Relaxed point defects in AlIn7As8 (P213)

Each is one defect in a periodic cell, named by the atoms that it adds and removes. Nearby atoms may have rearranged, and its site needn't be the most stable one. Unless it was free, the lattice is the bulk crystal's, which may come from another functional.

One interstitial In atom (Al4As32In29, charge +1), relaxed in r2SCAN+rVV10:
65
Lattice="12.0524 0 0 0 12.0524 0 0 0 12.0524" pbc="T T T"
As 3.012 6.024 0.002
In 3.018 9.008 0.002
As 6.062 9.055 0.04
As 2.945 0.137 0.084
As 0.082 2.945 0.086
Al 1.503 1.529 1.52
In 7.575 1.565 1.451
In 4.53 4.476 1.495
In 10.519 4.473 1.485
In 7.594 7.497 1.52
In 10.565 10.548 1.544
In 1.306 7.365 1.683
In 4.642 10.742 1.661
As 0.095 0.079 2.938
As 2.944 2.935 2.944
As 9.041 3.007 3.029
As 6.01 6.033 3.016
As 3.014 9.027 3.02
As 6.163 0.114 3.118
As 9.124 8.962 3.099
As 11.835 5.988 3.2
In 10.574 1.487 4.497
In 1.497 4.478 4.526
In 7.554 4.554 4.509
In 1.494 10.549 4.509
In 4.473 1.513 4.553
In 4.532 7.544 4.559
Al 10.506 7.556 4.557
In 7.565 10.494 4.58
As 11.98 8.965 5.919
As 9.043 0.022 6.034
As 6.047 3.017 6.004
As 12.035 3.003 6.046
As 3.022 6 6.024
As 9.112 6.103 5.953
As 5.941 9.11 6.128
As 3.082 11.948 6.082
In 1.55 1.501 7.483
In 4.528 4.477 7.518
In 10.527 4.543 7.545
In 7.562 7.545 7.487
In 1.504 7.552 7.484
In 10.523 10.496 7.472
Al 4.514 10.555 7.522
In 7.509 1.502 7.565
As 11.926 0.107 8.928
As 3.072 9.126 8.928
As 3.011 3.008 9.037
As 6.233 5.836 8.988
As 0.018 6.037 9.042
As 9.032 9.034 9.036
As 5.926 11.977 8.965
As 8.96 3.09 9.114
In 4.724 7.409 10.346
In 1.384 10.732 10.413
In 4.536 1.516 10.538
In 10.495 7.485 10.536
In 7.512 10.558 10.507
In 10.511 1.568 10.596
In 1.497 4.491 10.557
Al 7.561 4.486 10.56
As 6.104 3.084 11.953
As 8.969 5.914 11.977
As 12.017 9.022 12.033
As 9.038 12.028 12.047

One interstitial In atom (Al4As32In29, charge +2, atomic moments summing to 0.6 μB), relaxed in r2SCAN+rVV10:
65
Lattice="12.0524 0 0 0 12.0524 0 0 0 12.0524" pbc="T T T"
As 3.007 6.057 0
In 3.022 8.976 0.021
As 6.015 9.051 0.023
As 2.946 0.114 0.088
As 0.089 2.952 0.087
In 7.568 1.563 1.447
Al 1.495 1.529 1.526
In 4.542 4.49 1.499
In 10.51 4.475 1.48
In 7.575 7.491 1.522
In 10.574 10.564 1.55
In 1.285 7.333 1.712
In 4.656 10.764 1.662
As 0.087 0.093 2.943
As 2.941 2.947 2.931
As 9.035 3.004 3.022
As 6.016 6.028 3.022
As 3.005 9.032 2.982
As 6.161 0.12 3.13
As 9.118 8.967 3.082
As 11.816 5.973 3.221
In 10.564 1.496 4.503
In 1.501 4.475 4.537
In 7.56 4.548 4.514
In 4.539 7.547 4.538
In 1.483 10.564 4.5
In 4.462 1.517 4.552
Al 10.501 7.567 4.557
In 7.566 10.49 4.585
As 9.113 6.105 5.949
As 11.99 8.971 5.92
As 9.045 0.019 6.037
As 6.044 3.013 6
As 3.024 6.019 6.016
As 12.038 2.996 6.053
As 5.932 9.108 6.128
As 3.078 11.94 6.085
In 1.553 1.499 7.492
In 4.52 4.475 7.506
In 10.521 4.538 7.539
In 1.498 7.546 7.493
In 7.568 7.55 7.485
In 10.523 10.493 7.477
Al 4.519 10.559 7.533
In 7.514 1.507 7.56
As 11.929 0.103 8.939
As 3.013 3.011 9.045
As 6.251 5.813 8.97
As 0.014 6.031 9.031
As 9.035 9.034 9.05
As 3.086 9.112 8.963
As 5.928 11.985 8.956
As 8.965 3.086 9.114
In 4.744 7.381 10.313
In 1.396 10.739 10.409
In 4.54 1.51 10.532
In 1.489 4.502 10.545
In 10.523 7.489 10.531
In 7.495 10.563 10.495
In 10.512 1.565 10.604
Al 7.573 4.483 10.566
As 6.097 3.087 11.951
As 8.974 5.935 11.973
As 0.011 9.02 12.05
As 9.03 12.016 12.048

In in place of one As atom (Al4As31In29, charge -2), loosely relaxed in r2SCAN+rVV10:
64
Lattice="12.0524 0 0 0 12.0524 0 0 0 12.0524" pbc="T T T"
As 3.007 6.038 0.002
As 0.022 9.017 0.021
As 2.952 0.104 0.079
As 0.137 2.98 0.094
In 7.559 1.534 1.444
Al 1.527 1.524 1.521
In 4.521 4.493 1.465
In 10.564 4.505 1.507
In 1.493 7.511 1.521
In 7.57 7.514 1.5
In 4.521 10.569 1.502
In 10.577 10.533 1.596
As 2.961 2.943 2.947
As 6.042 0.019 3.012
As 0.159 0.067 2.975
As 9.032 3.031 3.028
As 6.012 6.023 3.015
As 3.02 9.029 3.009
As 11.954 6.115 3.094
As 9.126 8.908 3.138
In 4.498 1.455 4.518
In 10.589 1.502 4.473
In 1.484 4.518 4.484
In 7.573 4.552 4.518
In 4.532 7.554 4.544
In 1.519 10.528 4.53
In 7.528 10.511 4.524
Al 10.539 7.517 4.552
As 11.969 8.977 5.945
As 9.052 0.014 6.018
As 0.005 3.012 6.043
As 6.03 3.016 5.994
As 3.02 6.008 6.027
As 9.115 6.104 5.95
As 5.941 9.112 6.128
As 3.077 11.946 6.08
In 1.549 1.462 7.501
In 4.557 4.509 7.549
In 10.528 4.562 7.527
In 7.542 7.51 7.501
In 1.502 7.561 7.507
Al 4.476 10.54 7.51
In 10.548 10.533 7.543
In 7.518 1.512 7.559
As 5.872 11.975 8.897
As 12.05 0.051 9.017
As 3.011 3.013 9.027
As 8.997 9.017 9.013
As 3.063 9.127 8.966
As 8.962 3.146 9.078
As 0.011 6.045 9.058
As 6.109 5.964 9.092
In 4.543 1.512 10.538
Al 7.521 4.53 10.524
In 4.504 7.515 10.501
In 7.415 10.536 10.474
In 10.539 1.587 10.584
In 1.525 4.513 10.565
In 10.513 7.545 10.555
In 1.497 10.586 10.554
As 6.089 3.116 11.952
As 8.979 5.924 11.97
As 5.976 8.987 12.048
In 9.045 11.958 12.007

In in place of one As atom (Al4As31In29, charge -1, atomic moments summing to 0.6 μB), loosely relaxed in r2SCAN+rVV10:
64
Lattice="12.0524 0 0 0 12.0524 0 0 0 12.0524" pbc="T T T"
As 0.038 8.998 0.024
In 9.04 11.943 0.004
As 2.945 0.105 0.084
As 0.065 2.931 0.097
Al 1.511 1.505 1.526
In 7.541 1.554 1.471
In 4.518 4.498 1.479
In 10.543 4.516 1.519
In 1.507 7.495 1.53
In 7.583 7.532 1.504
In 4.518 10.582 1.507
In 10.63 10.518 1.61
As 2.941 2.946 2.936
As 6.038 0.022 3.021
As 0.163 0.062 3.001
As 9.03 3.034 3.041
As 6.014 6.044 3.006
As 3.031 9.026 3.003
As 11.958 6.105 3.095
As 9.136 8.921 3.142
In 4.482 1.466 4.514
In 10.585 1.502 4.482
In 1.484 4.516 4.493
In 7.562 4.565 4.512
In 4.533 7.555 4.548
In 1.534 10.514 4.537
In 7.528 10.514 4.529
Al 10.546 7.513 4.552
As 11.987 8.958 5.942
As 9.049 0.016 6.019
As 6.007 3.039 5.98
As 3.021 6.009 6.03
As 9.115 6.1 5.954
As 0 3.009 6.051
As 5.942 9.114 6.129
As 3.077 11.946 6.087
In 1.55 1.471 7.503
In 7.495 1.523 7.518
In 10.532 4.556 7.535
In 1.508 7.548 7.519
In 7.528 7.501 7.495
Al 4.475 10.535 7.511
In 10.55 10.517 7.506
In 4.544 4.515 7.56
As 5.854 12.012 8.883
As 0.01 0 9.006
As 3.002 3.012 9.041
As 9.029 8.994 8.99
As 3.071 9.122 8.971
As 8.919 3.141 9.077
As 0.005 6.037 9.069
As 6.108 5.964 9.101
In 7.453 10.567 10.346
In 10.546 1.578 10.459
In 4.54 7.547 10.513
In 4.532 1.522 10.558
In 1.499 4.492 10.575
Al 7.507 4.539 10.55
In 10.518 7.536 10.571
In 1.516 10.566 10.572
As 6.082 3.119 11.965
As 8.974 5.93 11.977
As 3.017 6.034 12.046
As 6.046 9.069 12.042

One interstitial Al atom (Al9As64In56, charge +3), relaxed in r2SCAN+rVV10:
129
Lattice="12.0524 12.0524 0 12.0524 0 -12.0524 0 12.0524 -12.0524" pbc="T T T"
Al 13.555 13.542 -22.591
In 16.557 16.36 -22.639
In 19.799 19.552 -22.587
In 22.653 22.6 -22.578
As 12.145 12.128 -21.156
As 14.959 14.958 -21.13
As 17.996 18.127 -21.131
As 21.208 21.044 -20.978
In 13.562 10.545 -19.594
In 16.552 13.504 -19.579
In 10.57 13.554 -19.611
In 13.513 16.563 -19.604
Al 22.618 19.583 -19.573
In 19.675 16.545 -19.532
In 19.595 22.582 -19.549
In 16.565 19.614 -19.369
As 11.974 8.985 -18.18
As 9.046 12.078 -18.075
As 12.038 15.057 -18.059
As 18.054 15.084 -18.1
As 21.157 18.193 -18.145
As 15.13 11.953 -18.003
As 15.033 18.027 -18.036
As 18.033 21.196 -17.937
In 13.554 7.561 -16.636
In 10.546 10.526 -16.605
Al 16.569 10.552 -16.586
In 13.579 13.533 -16.589
In 10.509 16.597 -16.571
In 22.572 16.589 -16.559
In 13.552 19.623 -16.562
In 7.506 13.563 -16.546
In 19.567 13.571 -16.55
In 16.606 16.576 -16.511
In 19.586 19.576 -16.537
Al 16.558 22.597 -16.535
As 15.099 9.153 -15.175
As 12.07 6.06 -15.054
As 9.036 9.056 -15.068
As 5.935 11.98 -15.141
As 17.957 11.993 -15.136
As 12.022 12.068 -15.088
As 15.046 15.07 -15.074
As 12.069 18.065 -15.061
As 15.137 21.166 -15.128
As 8.955 15.145 -14.992
As 21.008 15.148 -14.982
As 18.176 18.002 -14.977
In 16.604 7.543 -13.777
In 19.616 10.617 -13.657
In 13.49 4.43 -13.595
In 10.481 7.504 -13.56
In 7.492 10.547 -13.579
In 13.561 10.595 -13.578
In 4.513 13.523 -13.563
In 16.571 13.599 -13.566
Al 7.541 16.563 -13.562
In 10.551 19.559 -13.564
In 16.593 19.589 -13.575
In 13.585 22.622 -13.551
In 10.542 13.595 -13.542
In 22.59 13.585 -13.541
In 13.56 16.554 -13.522
Al 19.585 16.57 -13.549
As 6.126 15.095 -12.179
As 9.009 17.953 -12.153
As 8.955 5.937 -12.123
As 12.007 9.075 -12.106
As 9.031 12.04 -12.07
As 18.144 15.146 -12.146
As 15.054 18.102 -12.051
As 12.06 21.08 -12.068
As 15.099 6.1 -12.009
As 6.024 9.047 -12.033
As 18.04 9.002 -11.979
As 21.077 12.033 -12.027
As 2.935 12.149 -11.972
As 14.95 12.196 -12.014
As 12.133 14.988 -11.963
As 12.125 2.943 -11.933
In 10.51 4.517 -10.555
Al 16.571 7.537 -10.559
In 4.489 10.566 -10.557
In 16.541 10.761 -10.555
In 7.53 13.55 -10.571
In 19.576 13.614 -10.577
In 16.564 16.56 -10.571
In 7.545 7.513 -10.538
In 13.34 7.539 -10.522
In 10.527 10.552 -10.514
Al 13.556 13.59 -10.527
In 10.588 16.572 -10.545
In 13.538 19.583 -10.516
As 15.118 8.986 -9.09
As 6.037 12.042 -9.051
As 12.138 12.126 -9.13
As 14.991 15.002 -9.115
As 9.045 15.063 -9.07
As 9.035 3.011 -9.031
As 6 6.031 -9.032
As 3.013 9.041 -9.043
As 9.107 8.961 -8.96
As 18.121 12.089 -9.009
As 11.956 18.163 -8.966
As 11.907 6.075 -8.938
In 13.537 16.58 -7.567
In 7.55 4.558 -7.543
Al 10.517 7.547 -7.525
In 4.52 7.565 -7.513
In 7.524 10.515 -7.514
In 13.498 10.609 -7.479
In 10.571 13.558 -7.539
In 16.536 13.571 -7.524
As 9.109 6.116 -6.108
As 11.981 8.958 -6.12
As 6.038 3.023 -6.047
As 3.022 6.012 -6.036
As 15.155 11.953 -5.951
As 9.035 12.067 -6.029
As 12.055 15.07 -6.01
As 5.94 9.117 -5.933
In 7.531 7.535 -4.563
In 4.547 4.521 -4.528
In 10.546 10.536 -4.545
In 13.571 13.532 -4.525
As 3.038 3.012 -3.018
As 6.158 5.922 -2.979
As 9.038 9.012 -3.019
As 12.036 12.052 -3.012

As in place of one Al atom (Al7As65In56, charge +2), relaxed in r2SCAN+rVV10:
128
Lattice="12.0524 12.0524 0 12.0524 0 -12.0524 0 12.0524 -12.0524" pbc="T T T"
In 16.594 16.576 -22.685
As 13.561 13.561 -22.602
In 19.612 19.558 -22.595
In 22.593 22.568 -22.633
As 14.992 14.996 -21.154
As 12.142 12.12 -21.149
As 18.048 18.07 -21.078
As 21.177 21.023 -21.009
In 13.627 10.516 -19.557
In 16.574 13.467 -19.554
In 10.544 13.62 -19.576
In 13.461 16.603 -19.582
In 19.618 16.599 -19.592
In 16.57 19.62 -19.558
Al 22.6 19.589 -19.588
In 19.576 22.572 -19.566
As 11.975 8.987 -18.185
As 21.159 18.179 -18.16
As 9.053 12.059 -18.086
As 18.065 15.084 -18.11
As 15.08 18.048 -18.09
As 15.14 11.949 -17.969
As 12.046 15.065 -18.026
As 17.999 21.164 -17.977
In 13.568 7.562 -16.599
In 10.555 10.527 -16.591
In 13.582 13.531 -16.551
In 19.552 13.557 -16.55
In 22.569 16.596 -16.581
In 13.554 19.61 -16.605
In 19.582 19.582 -16.579
Al 16.566 22.598 -16.564
Al 16.578 10.532 -16.542
In 7.512 13.57 -16.549
In 10.498 16.617 -16.548
In 16.596 16.571 -16.538
As 12.062 6.022 -15.057
As 9.038 9.038 -15.072
As 15.132 9.116 -15.133
As 5.931 11.974 -15.128
As 17.979 11.988 -15.13
As 12.032 12.053 -15.064
As 15.064 15.069 -15.06
As 12.078 18.078 -15.055
As 15.144 21.166 -15.136
As 8.959 15.142 -14.982
As 21.012 15.153 -14.988
As 18.185 17.997 -14.997
In 13.616 4.523 -13.558
In 10.525 7.515 -13.558
In 16.609 7.547 -13.597
In 19.541 10.54 -13.59
In 7.519 10.554 -13.583
In 13.587 10.578 -13.552
In 22.561 13.528 -13.57
In 4.554 13.622 -13.594
In 16.566 13.557 -13.553
Al 7.547 16.581 -13.561
Al 19.582 16.564 -13.55
In 10.508 19.545 -13.57
In 16.594 19.573 -13.591
In 13.521 22.59 -13.594
In 10.55 13.595 -13.532
In 13.551 16.542 -13.523
As 18.143 15.137 -12.15
As 8.976 5.932 -12.136
As 15.052 6.075 -12.05
As 6.023 9.049 -12.05
As 12.047 9.041 -12.073
As 9.042 12.034 -12.055
As 6.126 15.133 -12.146
As 8.972 17.984 -12.121
As 15.062 18.092 -12.056
As 12.054 21.057 -12.07
As 12.11 2.958 -11.962
As 18.077 9.046 -12.025
As 21.058 12.04 -12.049
As 2.956 12.137 -11.991
As 14.988 12.158 -11.973
As 12.132 14.991 -11.948
In 16.542 10.582 -10.558
In 7.558 13.583 -10.573
In 19.549 13.586 -10.572
In 16.565 16.542 -10.568
In 10.553 16.574 -10.552
In 10.511 4.56 -10.481
In 7.56 7.512 -10.531
In 13.526 7.563 -10.519
In 4.528 10.544 -10.494
In 10.573 10.55 -10.514
Al 13.563 13.565 -10.533
In 13.53 19.554 -10.521
As 12.149 12.128 -9.11
As 14.991 14.993 -9.113
As 9.009 3.015 -9.037
As 6.004 6.027 -9.036
As 11.946 6.14 -8.965
As 3.02 9.009 -9.043
As 9.12 8.966 -8.961
As 15.069 9.048 -9.039
As 6.072 12.05 -9.046
As 18.087 12.05 -9.042
As 9.048 15.067 -9.038
As 11.95 18.155 -8.966
In 10.578 13.552 -7.561
In 13.536 16.571 -7.568
In 7.543 4.566 -7.515
In 4.537 7.548 -7.485
Al 10.528 7.553 -7.514
In 7.545 10.507 -7.492
In 13.555 10.553 -7.535
In 16.542 13.54 -7.534
As 9.103 6.128 -6.095
As 11.981 8.978 -6.124
As 6.025 3.019 -6.044
As 3.016 6.005 -6.027
As 15.145 11.948 -5.955
As 9.045 12.079 -6.027
As 12.049 15.065 -6.016
As 5.947 9.116 -5.92
In 10.536 10.515 -4.559
In 13.585 13.53 -4.561
In 4.563 4.537 -4.503
In 7.528 7.536 -4.516
As 3.008 3.013 -3.043
As 9.038 9.045 -3.01
As 12.036 12.059 -3.048
As 6.129 5.95 -2.938

As in place of one In atom (Al8As65In55, charge +2), relaxed in r2SCAN+rVV10:
128
Lattice="12.0524 12.0524 0 12.0524 0 -12.0524 0 12.0524 -12.0524" pbc="T T T"
Al 13.563 13.56 -22.613
In 16.58 16.558 -22.642
In 19.612 19.559 -22.59
In 22.61 22.579 -22.588
As 12.147 12.122 -21.191
As 14.993 14.991 -21.195
As 18.056 18.077 -21.085
As 21.172 21.011 -21.013
In 13.505 10.537 -19.606
In 10.577 13.492 -19.614
In 16.555 13.591 -19.604
In 13.593 16.57 -19.623
In 19.623 16.611 -19.6
In 16.586 19.621 -19.563
Al 22.587 19.578 -19.592
In 19.575 22.556 -19.573
As 11.988 8.945 -18.18
As 21.162 18.171 -18.152
As 9.021 12.074 -18.079
As 18.109 15.062 -18.102
As 15.067 18.079 -18.077
As 12.128 14.983 -17.986
As 18.001 21.164 -17.974
As 15.064 12.027 -17.948
In 10.553 10.521 -16.666
In 13.565 7.532 -16.598
As 13.581 13.529 -16.568
In 16.605 16.567 -16.612
In 22.57 16.592 -16.574
In 13.561 19.642 -16.6
In 19.588 19.583 -16.576
Al 16.566 22.594 -16.564
Al 16.562 10.549 -16.494
In 7.476 13.562 -16.549
In 19.59 13.557 -16.545
In 10.507 16.606 -16.505
As 12.072 6.016 -15.06
As 9.067 9.062 -15.071
As 15.137 9.09 -15.135
As 5.924 11.977 -15.134
As 18.009 11.979 -15.131
As 12.111 12.128 -15.138
As 14.991 14.985 -15.135
As 12.074 18.102 -15.058
As 15.141 21.17 -15.137
As 8.931 15.143 -14.988
As 21.017 15.144 -14.987
As 18.158 17.976 -15.002
In 10.524 7.496 -13.568
In 16.607 7.521 -13.573
In 19.569 10.536 -13.567
In 7.502 10.551 -13.595
In 4.514 13.56 -13.565
Al 19.585 16.559 -13.565
In 16.596 19.585 -13.599
In 13.58 22.626 -13.564
In 13.56 4.486 -13.535
In 13.643 10.565 -13.547
In 16.576 13.496 -13.549
In 22.602 13.583 -13.544
In 10.537 13.652 -13.525
In 13.495 16.544 -13.523
Al 7.524 16.579 -13.544
In 10.507 19.566 -13.546
As 6.096 15.127 -12.154
As 18.128 15.132 -12.166
As 8.965 5.929 -12.135
As 15.048 6.045 -12.056
As 12.045 9.051 -12.09
As 9.057 12.027 -12.076
As 21.09 12.04 -12.055
As 8.966 17.986 -12.125
As 15.065 18.071 -12.077
As 12.059 21.081 -12.075
As 12.131 2.937 -11.962
As 6.033 9.037 -12.043
As 18.08 9.042 -12.03
As 2.94 12.149 -11.986
As 14.991 12.151 -11.95
As 12.127 14.993 -11.923
In 10.552 4.517 -10.563
In 4.494 10.574 -10.571
In 7.529 13.583 -10.581
In 19.585 13.577 -10.572
In 16.565 16.538 -10.563
In 7.565 7.506 -10.545
In 13.529 7.53 -10.522
In 10.575 10.546 -10.51
In 16.559 10.563 -10.538
Al 13.562 13.561 -10.512
In 10.532 16.589 -10.533
In 13.529 19.576 -10.525
As 12.146 12.122 -9.102
As 14.992 14.991 -9.106
As 9.064 3.015 -9.023
As 6.009 6.027 -9.036
As 11.949 6.082 -8.954
As 3.025 9.049 -9.032
As 9.122 8.953 -8.96
As 15.061 9.037 -9.039
As 6.03 12.04 -9.039
As 18.096 12.056 -9.042
As 9.04 15.054 -9.041
As 11.956 18.156 -8.968
In 10.579 13.557 -7.552
In 13.528 16.567 -7.56
In 7.552 4.541 -7.534
In 4.521 7.55 -7.499
Al 10.549 7.533 -7.524
In 7.54 10.518 -7.509
In 13.563 10.549 -7.528
In 16.54 13.528 -7.528
As 6.018 3.024 -6.05
As 9.117 6.103 -6.103
As 11.976 8.976 -6.127
As 3.024 5.997 -6.031
As 9.052 12.063 -6.031
As 12.053 15.057 -6.006
As 5.915 9.146 -5.932
As 15.14 11.948 -5.948
In 4.545 4.518 -4.491
In 7.52 7.537 -4.514
In 10.555 10.524 -4.546
In 13.585 13.526 -4.531
As 3.01 3.01 -3.021
As 9.04 9.042 -3.02
As 12.037 12.053 -3.025
As 6.123 5.945 -2.944
